Relaxed surfaces of AlW3 (P4/nmm)

Miller indices refer to the conventional cell with roughly a = 3.1 Å, c = 12.6 Å. A slab's termination, or an adsorbate's site, needn't be the most stable one. Unless it was free, the lattice is the bulk crystal's, which may come from another functional.

A (001) slab with H added as an adsorbate (Al8HW24), relaxed in r2SCAN with the first 20 atoms held:
33
Lattice="6.3782 0 0 0 6.3782 0 0 0 25.4884" pbc="T T F"
Al 2.392 2.392 6.234
Al 5.581 2.392 6.234
Al 2.392 5.581 6.234
Al 5.581 5.581 6.234
W 0.797 0.797 7.613
W 3.986 0.797 7.613
W 0.797 3.986 7.613
W 3.986 3.986 7.613
W 2.392 2.392 9.119
W 5.581 2.392 9.119
W 2.392 5.581 9.119
W 5.581 5.581 9.119
W 0.797 0.797 10.747
W 3.986 0.797 10.747
W 0.797 3.986 10.747
W 3.986 3.986 10.747
W 2.392 2.392 12.242
W 5.581 2.392 12.242
W 2.392 5.581 12.242
W 5.581 5.581 12.242
W 0.797 0.797 13.883
W 3.986 0.797 13.87
W 0.797 3.986 13.87
W 3.986 3.986 13.866
W 2.381 2.381 15.369
W 5.592 2.381 15.368
W 2.381 5.592 15.368
W 5.592 5.592 15.368
Al 3.986 3.986 16.735
Al 3.986 0.797 16.759
Al 0.797 3.986 16.759
Al 0.797 0.797 17.052
H 0.796 0.796 18.653

A (001) slab with H added as an adsorbate (Al8HW24), relaxed in r2SCAN with the first 20 atoms held:
33
Lattice="6.3782 0 0 0 6.3782 0 0 0 25.4884" pbc="T T F"
Al 2.392 2.392 6.234
Al 5.581 2.392 6.234
Al 2.392 5.581 6.234
Al 5.581 5.581 6.234
W 0.797 0.797 7.613
W 3.986 0.797 7.613
W 0.797 3.986 7.613
W 3.986 3.986 7.613
W 2.392 2.392 9.119
W 5.581 2.392 9.119
W 2.392 5.581 9.119
W 5.581 5.581 9.119
W 0.797 0.797 10.747
W 3.986 0.797 10.747
W 0.797 3.986 10.747
W 3.986 3.986 10.747
W 2.392 2.392 12.242
W 5.581 2.392 12.242
W 2.392 5.581 12.242
W 5.581 5.581 12.242
W 0.802 0.802 13.871
W 3.982 0.802 13.871
W 0.802 3.982 13.871
W 3.982 3.982 13.871
W 5.581 5.581 15.301
W 5.581 2.392 15.383
W 2.392 5.581 15.383
W 2.392 2.392 15.509
Al 0.752 0.752 16.75
Al 4.031 0.752 16.75
Al 0.752 4.031 16.75
Al 4.031 4.031 16.75
H 2.392 2.392 17.286
